Relaxed structures from a DFT study of interstitial C at the coincidence interface of C54 TiSi2(001) with Si-terminated 3C-SiC(111)

They can include metastable forms and reference structures, such as a clean host or a free molecule. Learned potentials proposed many of the starting structures, and made any amorphous part.

A slab (C29Si70Ti21, net moment 1 μB), relaxed in r2SCAN with the first 23 atoms held:
120
Lattice="7.1153 4.1324 0 -7.1577 4.1324 0 0 0 36.32" pbc="T T F"
Si 2.013 2.316 14.02
Si -1.06 2.913 13.993
Si 0.956 5.28 13.977
Si -2.12 5.855 14.02
Si -0.066 8.226 14.012
Si -4.133 3.515 14.056
Si 4.022 4.667 14.057
C -3.802 5.279 14.547
C 0.277 1.771 14.618
C -0.731 4.649 14.614
C -2.76 2.281 14.693
C 5.426 3.492 14.686
C 2.333 4.121 14.692
C 1.263 7.054 14.693
Ti -1.344 1.059 16.422
Si 0.933 2.021 16.514
Si -1.376 4.418 16.481
Ti 0.907 5.341 16.52
Si -3.173 2.805 16.6
Si 2.775 3.618 16.587
Si -6.112 3.726 16.58
Si -1.448 6.82 16.588
Ti -3.806 5.271 16.728
C -2.753 2.318 5.729
Si 2.004 2.319 6.171
Si 0.974 5.239 6.449
Si -2.119 5.871 6.444
Si -0.036 8.244 6.45
Si -1.121 2.873 6.591
Si -4.05 3.457 6.589
Si 4.034 4.756 6.588
C 5.4 3.53 7.035
C -0.756 4.667 7.04
C 1.326 7.022 7.041
C 0.282 1.737 7.061
C 2.353 4.109 7.057
C -3.782 5.244 7.056
C -2.753 2.317 7.39
Si 0.303 1.728 8.964
Si 5.392 3.511 8.974
Si 2.334 4.09 8.96
Si -0.743 4.674 8.977
Si -3.791 5.27 8.961
Si 1.312 7.036 8.98
Si -2.756 2.319 9.174
C 3.696 2.911 9.585
C 0.629 3.503 9.582
C -5.487 4.679 9.59
C -0.398 6.453 9.57
C -1.38 1.123 9.654
C -2.429 4.111 9.655
C 2.646 5.848 9.658
Si -1.386 1.123 11.527
Si 3.693 2.91 11.495
Si 0.624 3.492 11.484
Si -2.435 4.108 11.532
Si -5.482 4.683 11.501
Si 2.656 5.854 11.533
Si -0.405 6.459 11.486
C 1.986 2.335 12.106
C -1.08 2.904 12.113
C -4.132 3.485 12.143
C 0.953 5.268 12.116
C -2.088 5.881 12.12
C -0.06 8.221 12.124
C 4.028 4.669 12.152
Ti -0.23 3.203 18.558
Si -0.166 0.466 18.717
Si -2.612 1.712 18.68
Ti -4.9 3.178 18.683
Ti 4.454 3.22 18.679
Si 2.184 4.675 18.694
Si -0.29 5.94 18.739
Si 2.1 1.777 18.828
Si -2.562 4.63 18.83
Si -0.266 1.814 20.802
Ti -2.601 3.167 20.85
Si -0.194 4.581 20.807
Ti 2.147 3.231 20.854
Si -4.972 4.565 20.863
Si 4.58 4.583 20.863
Si 2.089 5.943 20.859
Si -2.637 5.97 20.865
Ti -0.247 7.335 20.861
Ti 0.967 1.138 22.968
Si -1.365 2.54 22.978
Si 3.363 2.522 22.975
Si -3.824 3.866 22.986
Si 0.915 3.869 22.978
Si 5.686 3.869 22.978
Ti -1.419 5.255 22.973
Ti 3.332 5.27 22.991
Si 0.986 6.659 22.976
Ti -1.409 1.125 25.1
Si -3.757 2.536 25.136
Si 0.977 2.547 25.098
Si -6.203 3.852 25.095
Si -1.47 3.857 25.126
Si 3.316 3.866 25.091
Ti -3.791 5.272 25.106
Ti 0.936 5.27 25.116
Si -1.386 6.648 25.115
Si -0.08 0.598 27.163
Si 2.102 1.795 27.225
Ti 4.484 3.131 27.209
Si 2.121 4.55 27.214
Si -2.6 1.728 27.265
Ti -4.974 3.203 27.316
Ti -0.244 3.205 27.299
Si -2.61 4.582 27.294
Si -0.332 5.88 27.257
Si 0.163 7.459 29.083
Si -4.222 4.891 29.257
Si 2.44 5.72 29.261
Ti -2.447 3.015 29.392
Ti 2.234 3.194 29.378
Ti -1.852 5.938 29.423
Si -0.101 1.801 29.497
Si 4.676 4.483 29.457
Si -0.061 4.17 29.825

A slab (C29Si70Ti21, net moment 1 μB), relaxed in r2SCAN with the first 23 atoms held:
120
Lattice="7.1153 4.1324 0 -7.1577 4.1324 0 0 0 36.32" pbc="T T F"
Si 2.013 2.316 14.02
Si -1.06 2.913 13.993
Si 0.956 5.28 13.977
Si -2.12 5.855 14.02
Si -0.066 8.226 14.012
Si -4.133 3.515 14.056
Si 4.022 4.667 14.057
C -3.802 5.279 14.547
C 0.277 1.771 14.618
C -0.731 4.649 14.614
C -2.76 2.281 14.693
C 5.426 3.492 14.686
C 2.333 4.121 14.692
C 1.263 7.054 14.693
Ti -1.344 1.059 16.422
Si 0.933 2.021 16.514
Si -1.376 4.418 16.481
Ti 0.907 5.341 16.52
Si -3.173 2.805 16.6
Si 2.775 3.618 16.587
Si -6.112 3.726 16.58
Si -1.448 6.82 16.588
Ti -3.806 5.271 16.728
C -2.426 4.09 5.332
Si -1.268 3.082 6.438
Si -3.874 3.594 6.441
Si -2.135 5.597 6.438
Si 2.01 2.329 6.515
Si 4.023 4.678 6.516
Si 0.974 5.266 6.517
Si -0.064 8.223 6.72
C 0.236 1.766 6.942
C 5.398 3.42 6.943
C 1.366 7.087 6.946
C 2.331 4.092 7.106
C -2.774 2.25 7.21
C -0.662 4.703 7.211
C -3.842 5.321 7.21
Si 0.283 1.74 8.961
Si -2.763 2.305 9.036
Si 5.392 3.475 8.958
Si 2.33 4.09 8.995
Si -0.719 4.685 9.035
Si -3.802 5.285 9.036
Si 1.321 7.055 8.963
C -1.393 1.116 9.602
C 3.703 2.924 9.621
C 0.633 3.489 9.616
C -2.433 4.093 9.642
C -5.506 4.689 9.608
C 2.648 5.859 9.624
C -0.382 6.466 9.6
Si -1.394 1.126 11.502
Si 3.703 2.917 11.513
Si 0.627 3.482 11.502
Si -2.439 4.093 11.52
Si -5.494 4.685 11.512
Si 2.659 5.863 11.514
Si -0.4 6.468 11.496
C 1.992 2.334 12.118
C -1.083 2.898 12.111
C -4.137 3.485 12.142
C 4.027 4.678 12.149
C 0.959 5.268 12.115
C -2.084 5.874 12.12
C -0.07 8.229 12.13
Ti -0.229 3.204 18.558
Si -0.165 0.467 18.717
Si -2.611 1.713 18.68
Ti -4.899 3.179 18.683
Ti 4.455 3.221 18.679
Si 2.185 4.675 18.694
Si -0.289 5.941 18.739
Si 2.101 1.778 18.828
Si -2.561 4.631 18.83
Si -0.264 1.815 20.802
Ti -2.6 3.168 20.85
Si -0.193 4.582 20.807
Ti 2.149 3.232 20.854
Si -4.97 4.566 20.863
Si 4.582 4.584 20.863
Si 2.091 5.945 20.858
Si -2.635 5.971 20.866
Ti -0.245 7.336 20.861
Ti 0.97 1.14 22.968
Si -1.362 2.542 22.977
Si 3.365 2.524 22.975
Si -3.821 3.869 22.986
Si 0.918 3.871 22.978
Si 5.688 3.871 22.978
Ti -1.417 5.257 22.973
Ti 3.335 5.272 22.991
Si 0.989 6.66 22.976
Ti -1.406 1.127 25.099
Si -3.753 2.538 25.136
Si 0.98 2.549 25.098
Si -6.199 3.854 25.095
Si -1.465 3.859 25.127
Si 3.32 3.868 25.092
Ti -3.787 5.275 25.107
Ti 0.94 5.272 25.115
Si -1.383 6.65 25.115
Si -0.077 0.6 27.163
Si 2.104 1.796 27.226
Ti 4.487 3.133 27.209
Si 2.125 4.553 27.214
Si -2.596 1.73 27.265
Ti -4.969 3.206 27.317
Ti -0.24 3.208 27.299
Si -2.605 4.584 27.294
Si -0.327 5.883 27.256
Si 0.17 7.461 29.084
Si -4.214 4.895 29.258
Si 2.446 5.723 29.261
Ti -2.441 3.017 29.392
Ti 2.24 3.196 29.378
Ti -1.844 5.94 29.422
Si -0.095 1.802 29.496
Si 4.681 4.486 29.457
Si -0.056 4.17 29.827

A slab (C29Si70Ti21, net moment 1 μB), relaxed in r2SCAN with the first 23 atoms held:
120
Lattice="7.1153 4.1324 0 -7.1577 4.1324 0 0 0 36.32" pbc="T T F"
Si 2.013 2.316 14.02
Si -1.06 2.913 13.993
Si 0.956 5.28 13.977
Si -2.12 5.855 14.02
Si -0.066 8.226 14.012
Si -4.133 3.515 14.056
Si 4.022 4.667 14.057
C -3.802 5.279 14.547
C 0.277 1.771 14.618
C -0.731 4.649 14.614
C -2.76 2.281 14.693
C 5.426 3.492 14.686
C 2.333 4.121 14.692
C 1.263 7.054 14.693
Ti -1.344 1.059 16.422
Si 0.933 2.021 16.514
Si -1.376 4.418 16.481
Ti 0.907 5.341 16.52
Si -3.173 2.805 16.6
Si 2.775 3.618 16.587
Si -6.112 3.726 16.58
Si -1.448 6.82 16.588
Ti -3.806 5.271 16.728
C 2.668 5.862 5.333
Si -4.157 3.235 6.44
Si 3.824 4.852 6.438
Si 1.219 5.364 6.441
Si 1.998 2.315 6.515
Si -1.049 2.902 6.517
Si -0.054 8.23 6.518
Si -2.09 5.861 6.718
C 5.328 3.536 6.938
C -0.661 4.724 6.941
C -3.784 5.19 6.944
C 0.308 1.728 7.11
C -2.684 2.339 7.213
C 2.317 4.019 7.209
C 1.253 7.089 7.213
Si 0.306 1.727 8.998
Si -2.74 2.321 9.037
Si 5.373 3.511 8.957
Si 2.327 4.074 9.034
Si -0.712 4.694 8.959
Si -3.791 5.247 8.961
Si 1.294 7.053 9.038
C -1.388 1.121 9.621
C 3.7 2.891 9.603
C 0.615 3.505 9.616
C -2.416 4.104 9.604
C -5.477 4.692 9.627
C 2.666 5.855 9.645
C -0.415 6.461 9.599
Si -1.395 1.122 11.51
Si 3.699 2.899 11.506
Si 0.613 3.498 11.502
Si -2.432 4.101 11.507
Si -5.475 4.691 11.519
Si 2.672 5.858 11.521
Si -0.414 6.461 11.496
C 1.985 2.342 12.118
C -1.087 2.9 12.11
C -4.125 3.486 12.142
C 0.958 5.275 12.116
C -2.089 5.869 12.126
C -0.063 8.227 12.123
C 4.031 4.665 12.151
Ti -0.232 3.202 18.558
Si -0.167 0.466 18.717
Si -2.613 1.712 18.679
Ti -4.901 3.178 18.683
Ti 4.453 3.22 18.679
Si 2.183 4.674 18.694
Si -0.291 5.94 18.739
Si 2.099 1.776 18.828
Si -2.562 4.63 18.83
Si -0.268 1.814 20.802
Ti -2.603 3.166 20.85
Si -0.197 4.58 20.807
Ti 2.145 3.23 20.854
Si -4.974 4.564 20.863
Si 4.578 4.583 20.863
Si 2.086 5.943 20.858
Si -2.639 5.969 20.865
Ti -0.249 7.335 20.861
Ti 0.965 1.138 22.968
Si -1.367 2.539 22.978
Si 3.36 2.522 22.975
Si -3.826 3.866 22.986
Si 0.913 3.869 22.978
Si 5.684 3.868 22.978
Ti -1.422 5.255 22.973
Ti 3.33 5.269 22.99
Si 0.984 6.658 22.976
Ti -1.413 1.125 25.099
Si -3.76 2.535 25.136
Si 0.974 2.547 25.098
Si -6.205 3.852 25.095
Si -1.472 3.856 25.126
Si 3.313 3.866 25.091
Ti -3.794 5.272 25.107
Ti 0.933 5.269 25.115
Si -1.389 6.648 25.115
Si -0.084 0.598 27.163
Si 2.098 1.794 27.226
Ti 4.48 3.131 27.209
Si 2.118 4.55 27.214
Si -2.604 1.728 27.264
Ti -4.976 3.203 27.317
Ti -0.247 3.205 27.298
Si -2.612 4.582 27.294
Si -0.335 5.88 27.257
Si 0.161 7.459 29.083
Si -4.223 4.892 29.258
Si 2.438 5.72 29.261
Ti -2.449 3.015 29.392
Ti 2.232 3.194 29.378
Ti -1.853 5.938 29.422
Si -0.103 1.8 29.496
Si 4.673 4.484 29.456
Si -0.064 4.169 29.825

A slab (C29Si70Ti21, net moment 1 μB), relaxed in r2SCAN with the first 23 atoms held:
120
Lattice="7.1153 4.1324 0 -7.1577 4.1324 0 0 0 36.32" pbc="T T F"
Si 2.013 2.316 14.02
Si -1.06 2.913 13.993
Si 0.956 5.28 13.977
Si -2.12 5.855 14.02
Si -0.066 8.226 14.012
Si -4.133 3.515 14.056
Si 4.022 4.667 14.057
C -3.802 5.279 14.547
C 0.277 1.771 14.618
C -0.731 4.649 14.614
C -2.76 2.281 14.693
C 5.426 3.492 14.686
C 2.333 4.121 14.692
C 1.263 7.054 14.693
Ti -1.344 1.059 16.422
Si 0.933 2.021 16.514
Si -1.376 4.418 16.481
Ti 0.907 5.341 16.52
Si -3.173 2.805 16.6
Si 2.775 3.618 16.587
Si -6.112 3.726 16.58
Si -1.448 6.82 16.588
Ti -3.806 5.271 16.728
Si 2.006 2.318 6.502
Si -1.057 2.916 6.505
Si -4.112 3.499 6.5
Si 4.035 4.677 6.502
Si 0.969 5.273 6.504
Si -2.089 5.854 6.5
Si -0.062 8.226 6.504
C 0.304 1.733 7.103
C -2.753 2.316 7.103
C 5.397 3.494 7.098
C 2.332 4.092 7.1
C -0.728 4.682 7.11
C -3.79 5.271 7.102
C 1.302 7.046 7.101
Si 0.304 1.729 9.001
Si -2.756 2.318 8.999
Si 5.394 3.498 8.995
Si 2.331 4.09 8.998
Si -0.733 4.682 9.003
Si -3.791 5.273 8.999
Si 1.302 7.043 9
C -1.395 1.134 9.617
C 3.695 2.912 9.617
C 0.629 3.502 9.615
C -2.432 4.091 9.619
C -5.487 4.682 9.622
C 2.664 5.857 9.62
C -0.396 6.454 9.615
Si -1.398 1.134 11.507
Si 3.695 2.909 11.511
Si 0.625 3.494 11.501
Si -2.439 4.093 11.512
Si -5.484 4.683 11.516
Si 2.671 5.859 11.512
Si -0.405 6.46 11.501
C 1.986 2.336 12.121
C -1.083 2.905 12.113
C -4.131 3.482 12.143
C 0.964 5.272 12.117
C -2.089 5.87 12.121
C -0.07 8.229 12.126
C 4.029 4.672 12.152
Ti -0.229 3.204 18.559
Si -0.166 0.467 18.716
Si -2.611 1.712 18.679
Ti -4.899 3.179 18.686
Ti 4.455 3.221 18.677
Si 2.186 4.675 18.693
Si -0.288 5.941 18.738
Si 2.102 1.78 18.829
Si -2.561 4.634 18.831
Si -0.259 1.816 20.804
Ti -2.597 3.168 20.846
Si -0.191 4.585 20.809
Ti 2.149 3.234 20.855
Si -4.971 4.566 20.865
Si 4.583 4.582 20.858
Si 2.091 5.945 20.861
Si -2.633 5.973 20.865
Ti -0.241 7.335 20.86
Ti 0.968 1.137 22.972
Si -1.364 2.546 22.971
Si 3.366 2.524 22.974
Si -3.821 3.871 22.976
Si 0.92 3.874 22.984
Si 5.692 3.867 22.972
Ti -1.417 5.261 22.976
Ti 3.34 5.268 22.986
Si 0.991 6.66 22.983
Ti -1.393 1.13 25.081
Si -3.751 2.535 25.125
Si 0.989 2.547 25.101
Si -6.207 3.855 25.107
Si -1.464 3.86 25.134
Si 3.338 3.865 25.096
Ti -3.787 5.273 25.1
Ti 0.946 5.268 25.12
Si -1.394 6.656 25.124
Si -0.11 0.604 27.201
Si -2.611 1.771 27.204
Si 2.108 1.774 27.213
Si 2.125 4.495 27.19
Ti -4.981 3.178 27.291
Ti -0.237 3.191 27.319
Ti 4.506 3.15 27.25
Si -2.619 4.583 27.289
Si -0.328 5.857 27.258
Si 0.164 7.415 29.053
Si 2.489 5.652 29.204
Si -4.251 4.859 29.251
Ti -2.431 2.95 29.399
Ti 2.266 3.159 29.375
Ti -1.851 5.892 29.438
Si 0.074 1.76 29.642
Si 0.083 4.342 29.723
Si 4.591 4.398 29.792
C -1.511 1.589 30.503

A slab (C28Si70Ti21, net moment 1 μB), relaxed in r2SCAN with the first 23 atoms held:
119
Lattice="7.1153 4.1324 0 -7.1577 4.1324 0 0 0 36.32" pbc="T T F"
Si 2.013 2.316 14.02
Si -1.06 2.913 13.993
Si 0.956 5.28 13.977
Si -2.12 5.855 14.02
Si -0.066 8.226 14.012
Si -4.133 3.515 14.056
Si 4.022 4.667 14.057
C -3.802 5.279 14.547
C 0.277 1.771 14.618
C -0.731 4.649 14.614
C -2.76 2.281 14.693
C 5.426 3.492 14.686
C 2.333 4.121 14.692
C 1.263 7.054 14.693
Ti -1.344 1.059 16.422
Si 0.933 2.021 16.514
Si -1.376 4.418 16.481
Ti 0.907 5.341 16.52
Si -3.173 2.805 16.6
Si 2.775 3.618 16.587
Si -6.112 3.726 16.58
Si -1.448 6.82 16.588
Ti -3.806 5.271 16.728
Si 2.005 2.318 6.502
Si -1.057 2.916 6.505
Si -4.112 3.499 6.5
Si 4.035 4.677 6.502
Si 0.969 5.273 6.504
Si -2.089 5.854 6.5
Si -0.063 8.226 6.504
C 0.304 1.733 7.103
C -2.753 2.316 7.103
C 5.397 3.494 7.098
C 2.332 4.092 7.1
C -0.728 4.682 7.11
C -3.79 5.271 7.102
C 1.301 7.046 7.101
Si 0.304 1.729 9.001
Si -2.756 2.318 8.999
Si 5.394 3.498 8.995
Si 2.331 4.09 8.998
Si -0.733 4.682 9.003
Si -3.792 5.273 8.999
Si 1.302 7.043 9
C -1.395 1.134 9.617
C 3.695 2.912 9.617
C 0.629 3.502 9.615
C -2.433 4.091 9.619
C -5.487 4.682 9.622
C 2.664 5.857 9.62
C -0.396 6.454 9.615
Si -1.398 1.134 11.507
Si 3.695 2.909 11.511
Si 0.625 3.494 11.501
Si -2.439 4.093 11.512
Si -5.484 4.683 11.516
Si 2.671 5.859 11.512
Si -0.405 6.46 11.501
C 1.986 2.336 12.121
C -1.083 2.905 12.113
C -4.131 3.482 12.143
C 0.964 5.272 12.117
C -2.089 5.87 12.121
C -0.07 8.229 12.126
C 4.029 4.672 12.152
Ti -0.229 3.203 18.558
Si -0.165 0.467 18.717
Si -2.611 1.713 18.68
Ti -4.899 3.178 18.683
Ti 4.455 3.22 18.679
Si 2.185 4.675 18.694
Si -0.289 5.94 18.739
Si 2.101 1.777 18.828
Si -2.56 4.631 18.83
Si -0.262 1.814 20.803
Ti -2.597 3.167 20.85
Si -0.191 4.581 20.807
Ti 2.151 3.231 20.854
Si -4.968 4.565 20.863
Si 4.583 4.583 20.863
Si 2.092 5.944 20.858
Si -2.633 5.97 20.865
Ti -0.243 7.335 20.861
Ti 0.972 1.139 22.968
Si -1.36 2.54 22.977
Si 3.367 2.523 22.975
Si -3.819 3.867 22.985
Si 0.92 3.87 22.977
Si 5.691 3.869 22.978
Ti -1.415 5.255 22.973
Ti 3.337 5.27 22.99
Si 0.991 6.659 22.976
Ti -1.403 1.125 25.099
Si -3.75 2.536 25.135
Si 0.983 2.548 25.098
Si -6.196 3.853 25.095
Si -1.463 3.857 25.126
Si 3.322 3.866 25.091
Ti -3.784 5.273 25.107
Ti 0.942 5.271 25.115
Si -1.38 6.649 25.114
Si -0.074 0.598 27.163
Si 2.107 1.795 27.225
Ti 4.489 3.131 27.208
Si 2.127 4.552 27.214
Si -2.594 1.729 27.264
Ti -4.966 3.204 27.316
Ti -0.237 3.206 27.299
Si -2.602 4.582 27.293
Si -0.324 5.882 27.256
Si 0.174 7.46 29.084
Si -4.211 4.894 29.257
Si 2.449 5.721 29.261
Ti -2.438 3.015 29.392
Ti 2.244 3.195 29.377
Ti -1.84 5.937 29.42
Si -0.092 1.8 29.497
Si 4.684 4.486 29.455
Si -0.052 4.168 29.826

A slab (C29Si70Ti21, net moment 7 μB), relaxed in r2SCAN with the first 23 atoms held:
120
Lattice="7.1153 4.1324 0 -7.1577 4.1324 0 0 0 36.32" pbc="T T F"
Si 2.013 2.316 14.02
Si -1.06 2.913 13.993
Si 0.956 5.28 13.977
Si -2.12 5.855 14.02
Si -0.066 8.226 14.012
Si -4.133 3.515 14.056
Si 4.022 4.667 14.057
C -3.802 5.279 14.547
C 0.277 1.771 14.618
C -0.731 4.649 14.614
C -2.76 2.281 14.693
C 5.426 3.492 14.686
C 2.333 4.121 14.692
C 1.263 7.054 14.693
Ti -1.344 1.059 16.422
Si 0.933 2.021 16.514
Si -1.376 4.418 16.481
Ti 0.907 5.341 16.52
Si -3.173 2.805 16.6
Si 2.775 3.618 16.587
Si -6.112 3.726 16.58
Si -1.448 6.82 16.588
Ti -3.806 5.271 16.728
Si 2.005 2.319 6.498
Si -1.055 2.909 6.499
Si -4.116 3.501 6.498
Si 4.033 4.681 6.497
Si 0.971 5.271 6.499
Si -2.091 5.861 6.495
Si -0.061 8.222 6.5
C 0.308 1.728 7.106
C -2.754 2.319 7.104
C 5.396 3.499 7.101
C 2.334 4.09 7.103
C -0.729 4.681 7.101
C -3.789 5.272 7.103
C 1.302 7.042 7.105
Si 0.305 1.727 9.002
Si -2.756 2.319 8.999
Si 5.394 3.5 8.996
Si 2.332 4.089 8.999
Si -0.733 4.682 8.997
Si -3.791 5.273 8.999
Si 1.302 7.042 9.002
C -1.395 1.136 9.617
C 3.696 2.912 9.618
C 0.629 3.503 9.613
C -2.432 4.092 9.618
C -5.486 4.681 9.623
C 2.664 5.856 9.621
C -0.397 6.454 9.614
Si -1.398 1.135 11.507
Si 3.695 2.909 11.511
Si 0.625 3.495 11.499
Si -2.438 4.093 11.511
Si -5.484 4.683 11.517
Si 2.671 5.859 11.512
Si -0.405 6.46 11.5
C 1.986 2.336 12.121
C -1.083 2.905 12.113
C -4.13 3.482 12.143
C 0.964 5.272 12.117
C -2.089 5.87 12.121
C -0.07 8.229 12.125
C 4.029 4.672 12.152
Ti -0.231 3.203 18.558
Si -0.167 0.467 18.718
Si -2.612 1.714 18.679
Ti -4.901 3.179 18.682
Ti 4.453 3.221 18.677
Si 2.185 4.676 18.693
Si -0.29 5.941 18.739
Si 2.098 1.777 18.827
Si -2.562 4.631 18.831
Si -0.269 1.816 20.807
Si -0.196 4.581 20.808
Ti -2.603 3.167 20.85
Ti 2.141 3.233 20.853
Si -4.978 4.566 20.862
Si 4.576 4.582 20.862
Si 2.08 5.948 20.856
Si -2.642 5.974 20.863
Ti -0.251 7.336 20.862
Ti 0.965 1.143 22.972
Si -1.369 2.541 22.992
Si 3.362 2.532 22.971
Si -3.826 3.871 22.978
Si 0.908 3.863 22.985
Si 5.677 3.873 22.983
Ti -1.423 5.255 22.965
Ti 3.326 5.271 22.981
Si 0.979 6.659 22.982
Ti -1.399 1.121 25.12
Si -3.766 2.54 25.119
Si 0.985 2.536 25.125
Si -6.201 3.86 25.11
Si -1.471 3.884 25.14
Si 3.298 3.878 25.083
Ti -3.797 5.274 25.091
Ti 0.924 5.274 25.117
Si -1.382 6.646 25.102
Si -2.608 1.76 27.245
Ti 4.485 3.169 27.175
Si 2.117 4.593 27.228
Si -0.067 0.54 27.251
Si 2.138 1.771 27.253
Ti -4.953 3.215 27.294
Ti -0.245 3.223 27.303
Si -2.626 4.632 27.29
Si -0.266 6.01 27.293
Ti -2.483 3.059 29.348
Ti 2.243 3.173 29.335
Si 4.679 4.509 29.406
Si -4.175 4.937 29.43
Si 2.51 5.616 29.366
Ti -1.766 5.961 29.351
Si 0.36 7.54 29.392
Si -0.125 1.785 29.503
C -4.894 3.246 29.676
Si -0.033 4.158 29.83

A slab (C29Si70Ti21, net moment 3 μB), relaxed in r2SCAN with the first 23 atoms held:
120
Lattice="7.1153 4.1324 0 -7.1577 4.1324 0 0 0 36.32" pbc="T T F"
Si 2.013 2.316 14.02
Si -1.06 2.913 13.993
Si 0.956 5.28 13.977
Si -2.12 5.855 14.02
Si -0.066 8.226 14.012
Si -4.133 3.515 14.056
Si 4.022 4.667 14.057
C -3.802 5.279 14.547
C 0.277 1.771 14.618
C -0.731 4.649 14.614
C -2.76 2.281 14.693
C 5.426 3.492 14.686
C 2.333 4.121 14.692
C 1.263 7.054 14.693
Ti -1.344 1.059 16.422
Si 0.933 2.021 16.514
Si -1.376 4.418 16.481
Ti 0.907 5.341 16.52
Si -3.173 2.805 16.6
Si 2.775 3.618 16.587
Si -6.112 3.726 16.58
Si -1.448 6.82 16.588
Ti -3.806 5.271 16.728
C -2.753 2.318 5.729
Si 2.005 2.318 6.172
Si 0.974 5.243 6.447
Si -2.116 5.872 6.442
Si -0.038 8.238 6.447
Si -1.121 2.872 6.589
Si -4.049 3.458 6.59
Si 4.034 4.757 6.588
C 5.398 3.53 7.039
C -0.755 4.668 7.04
C 1.328 7.024 7.044
C 0.283 1.734 7.058
C 2.351 4.11 7.056
C -3.78 5.244 7.055
C -2.752 2.318 7.39
Si 0.303 1.727 8.963
Si 5.392 3.511 8.976
Si 2.333 4.09 8.96
Si -0.742 4.675 8.977
Si -3.791 5.27 8.96
Si 1.313 7.037 8.982
Si -2.756 2.319 9.174
C 3.696 2.911 9.585
C 0.628 3.502 9.581
C -5.487 4.679 9.59
C -0.397 6.453 9.57
C -1.38 1.123 9.654
C -2.429 4.111 9.655
C 2.646 5.848 9.658
Si -1.386 1.123 11.527
Si 3.693 2.91 11.495
Si 0.624 3.492 11.483
Si -2.435 4.108 11.532
Si -5.482 4.683 11.501
Si 2.656 5.854 11.533
Si -0.405 6.459 11.486
C 1.986 2.335 12.106
C -1.08 2.904 12.113
C -4.132 3.484 12.143
C 0.953 5.268 12.116
C -2.088 5.881 12.12
C -0.06 8.221 12.124
C 4.028 4.669 12.152
Ti -0.229 3.204 18.558
Si -0.165 0.467 18.717
Si -2.611 1.713 18.68
Ti -4.899 3.179 18.683
Ti 4.455 3.221 18.679
Si 2.186 4.676 18.694
Si -0.289 5.942 18.739
Si 2.101 1.778 18.828
Si -2.561 4.632 18.83
Si -0.263 1.815 20.802
Ti -2.599 3.168 20.85
Si -0.192 4.582 20.807
Ti 2.149 3.232 20.854
Si -4.969 4.566 20.863
Si 4.582 4.584 20.864
Si 2.091 5.945 20.859
Si -2.635 5.971 20.865
Ti -0.245 7.336 20.861
Ti 0.97 1.141 22.968
Si -1.362 2.542 22.977
Si 3.366 2.524 22.975
Si -3.821 3.869 22.986
Si 0.918 3.871 22.978
Si 5.689 3.871 22.978
Ti -1.416 5.257 22.973
Ti 3.335 5.272 22.991
Si 0.989 6.661 22.976
Ti -1.406 1.127 25.099
Si -3.753 2.538 25.136
Si 0.98 2.55 25.098
Si -6.199 3.855 25.095
Si -1.465 3.859 25.126
Si 3.32 3.868 25.092
Ti -3.787 5.275 25.107
Ti 0.94 5.272 25.115
Si -1.382 6.65 25.115
Si -0.077 0.601 27.163
Si 2.105 1.797 27.225
Ti 4.487 3.134 27.209
Si 2.126 4.554 27.214
Si -2.596 1.731 27.265
Ti -4.969 3.206 27.317
Ti -0.24 3.208 27.299
Si -2.605 4.585 27.294
Si -0.327 5.884 27.257
Si 0.169 7.462 29.084
Si -4.215 4.895 29.257
Si 2.445 5.723 29.261
Ti -2.441 3.018 29.392
Ti 2.24 3.197 29.378
Ti -1.845 5.941 29.422
Si -0.095 1.804 29.497
Si 4.681 4.487 29.456
Si -0.056 4.172 29.826
